Relaxed crystal structures

WTe3O12 (R-3), relaxed in r2SCAN:
{"group": "R-3", "cell": {"a": 4.997, "c": 26.196}, "sites": [["W", "3a", 0, 0, 0], ["Te", "3b", 0, 0, 0.5], ["Te", "6c", 0, 0, 0.2491], ["O", "18f", 0.3677, -0.0014, 0.1252], ["O", "18f", 0.6114, -0.0014, 0.375]]}

PoTe3O12 (R-3), relaxed in r2SCAN:
{"group": "R-3", "cell": {"a": 4.999, "c": 26.666}, "sites": [["Po", "3a", 0, 0, 0], ["Te", "3b", 0, 0, 0.5], ["Te", "6c", 0, 0, 0.2478], ["O", "18f", 0.3665, 0.0003, 0.1262], ["O", "18f", 0.6412, -0.0122, 0.3779]]}

WTe7O24 (R-3), relaxed in r2SCAN:
{"group": "R-3", "cell": {"a": 9.933, "c": 13.086}, "sites": [["W", "3a", 0, 0, 0], ["Te", "3b", 0, 0, 0.5], ["Te", "9e", 0.5, 0, 0], ["Te", "9d", 0.5, 0, 0.5], ["O", "18f", 0.1828, -0.0008, 0.2491], ["O", "18f", 0.6836, 0.0003, 0.2508], ["O", "18f", 0.1833, 0.5001, 0.25], ["O", "18f", 0.691, 0.5007, 0.2505]]}

WTe9O30 (R-3), relaxed in r2SCAN:
{"group": "R-3", "cell": {"a": 4.964, "c": 65.427}, "sites": [["W", "3a", 0, 0, 0], ["Te", "3b", 0, 0, 0.5], ["Te", "6c", 0, 0, 0.1002], ["Te", "6c", 0, 0, 0.1999], ["Te", "6c", 0, 0, 0.2995], ["Te", "6c", 0, 0, 0.4003], ["O", "18f", 0.3651, -0.0014, 0.0503], ["O", "18f", 0.6338, 0, 0.1501], ["O", "18f", 0.3658, 0, 0.2497], ["O", "18f", 0.615, -0.0014, 0.3501], ["O", "18f", 0.3662, 0.0001, 0.4502]]}

UTe7O24 (R-3), relaxed in r2SCAN:
{"group": "R-3", "cell": {"a": 9.996, "c": 13.324}, "sites": [["U", "3a", 0, 0, 0], ["Te", "3b", 0, 0, 0.5], ["Te", "9e", 0.5, 0, 0], ["Te", "9d", 0.5, 0, 0.5], ["O", "18f", 0.1831, -0.0024, 0.2487], ["O", "18f", 0.687, 0.0068, 0.2559], ["O", "18f", 0.1869, 0.4987, 0.2487], ["O", "18f", 0.6806, 0.5049, 0.2431]]}

WTe7O24 (R-3), relaxed in r2SCAN:
{"group": "R-3", "cell": {"a": 4.97, "c": 52.35}, "sites": [["W", "3a", 0, 0, 0], ["Te", "3b", 0, 0, 0.5], ["Te", "6c", 0, 0, 0.1252], ["Te", "6c", 0, 0, 0.2497], ["Te", "6c", 0, 0, 0.3756], ["O", "18f", 0.6345, 0.0014, 0.0628], ["O", "18f", 0.3666, 0, 0.1874], ["O", "18f", 0.6144, -0.0015, 0.3124], ["O", "18f", 0.3662, 0, 0.4377]]}

WTe7O24 (P-1), relaxed in r2SCAN:
{"group": "P-1", "cell": {"a": 7.238, "b": 7.24, "c": 7.267, "alpha": 90.03, "beta": 90.04, "gamma": 87.87}, "sites": [["W", "1a", 0, 0, 0], ["Te", "1b", 0, 0, 0.5], ["Te", "1c", 0, 0.5, 0], ["Te", "1d", 0.5, 0, 0], ["Te", "1e", 0.5, 0.5, 0], ["Te", "1f", 0.5, 0, 0.5], ["Te", "1g", 0, 0.5, 0.5], ["Te", "1h", 0.5, 0.5, 0.5], ["O", "2i", 0.2475, 0.0529, 0.9466], ["O", "2i", 0.2529, 0.4372, 0.0589], ["O", "2i", 0.2475, 0.0614, 0.5614], ["O", "2i", 0.253, 0.4388, 0.44], ["O", "2i", 0.9455, 0.2528, 0.0526], ["O", "2i", 0.5623, 0.2475, 0.941], ["O", "2i", 0.9397, 0.2528, 0.4379], ["O", "2i", 0.5621, 0.247, 0.5597], ["O", "2i", 0.0634, 0.9566, 0.2503], ["O", "2i", 0.4495, 0.0723, 0.2499], ["O", "2i", 0.9531, 0.574, 0.2505], ["O", "2i", 0.5733, 0.4519, 0.2501]]}
